Relaxed structures: Al0.25Ga0.75As0.75Sb0.25/In0.125Al0.125Ga0.75As on GaAs(001)

Each layer is strained to the substrate's lattice, and an alloy is one quasirandom cell.

A superlattice of the two layers (Al7As41Ga37In4Sb7), relaxed in r2SCAN:
96
Lattice="7.9917 0 0 0 7.9917 0 0 0 34.9268" pbc="T T T"
Ga 4.058 0.02 0.697
Ga 7.926 0.022 0.732
Ga 3.97 3.973 0.722
Ga 0.03 3.976 0.788
As 5.961 3.995 2.125
Sb 2.025 0.029 2.245
As 5.964 0.003 2.184
As 2.039 3.972 2.221
Ga 5.92 2.032 3.573
Ga 5.92 5.963 3.573
Ga 2.101 5.902 3.703
Ga 2.102 2.098 3.755
As 4.065 2.036 5.165
Sb 7.95 2.05 5.169
Sb 7.963 5.946 5.156
As 4.051 5.963 5.151
Al 4.099 0.003 6.535
Ga 4.038 4 6.642
Ga 7.881 0.001 6.699
Al 7.987 3.999 6.85
As 2.052 3.999 8.147
Sb 2.025 7.985 8.126
As 5.943 7.99 8.147
As 5.962 4.004 8.155
Ga 5.977 2.018 9.559
Ga 2.004 2.076 9.649
Al 5.981 5.98 9.562
Al 2.003 5.895 9.669
As 4.024 2.038 11.01
As 7.954 2.031 11.026
As 4.03 5.95 11.002
As 7.949 5.956 11.025
Ga 4.066 7.987 12.318
Ga 7.891 7.989 12.407
Ga 4.021 3.999 12.466
Ga 7.95 3.996 12.515
As 2.027 4.012 13.878
As 5.95 3.997 13.939
Sb 2.036 7.982 13.862
As 5.925 7.99 13.862
Ga 5.882 1.978 15.317
Ga 2.109 2.088 15.341
Ga 5.883 6.013 15.324
Ga 2.103 5.911 15.396
Sb 0.006 1.93 16.782
Sb 7.972 6.063 16.834
As 3.987 2.015 16.866
As 4.009 5.975 16.906
Ga 3.968 0.018 18.312
Ga 3.996 3.975 18.346
Al 0.033 0.026 18.512
In 7.988 3.973 18.543
As 5.95 0.102 19.769
As 2.051 0 19.881
As 5.841 3.897 19.91
As 2.14 3.997 19.955
Ga 2.046 1.985 21.337
Ga 5.944 1.964 21.344
Ga 2.053 6.006 21.343
In 5.957 6.031 21.329
As 0.001 1.992 22.717
As 3.992 1.976 22.803
As 0.093 5.995 22.796
As 3.915 6.004 22.881
Ga 0.018 0.014 24.182
Ga 3.981 0.013 24.228
Ga 0.014 3.977 24.18
Ga 3.985 3.974 24.221
As 2.001 0.012 25.612
As 1.991 3.983 25.629
As 6.001 3.996 25.61
As 5.992 7.988 25.592
Ga 2.007 1.985 27.015
Ga 5.978 1.986 27.015
Ga 2.009 6.007 27.02
Al 5.98 6.004 27.022
As 0.01 1.905 28.37
As 3.975 1.996 28.45
As 7.99 6.092 28.39
As 3.992 5.994 28.472
Al 0.018 0.016 29.88
Ga 3.978 0.014 29.893
In 0.034 3.986 29.877
Ga 3.957 3.981 29.886
As 1.99 0.002 31.345
As 6.003 0.093 31.258
As 5.902 3.904 31.307
As 2.083 4.002 31.445
Ga 2.008 1.975 32.809
Ga 5.985 2 32.778
Ga 2.012 6.024 32.82
In 5.995 5.995 32.781
As 4.011 1.989 34.208
As 7.979 2.01 34.219
As 0.083 5.984 34.312
As 3.924 5.998 34.298
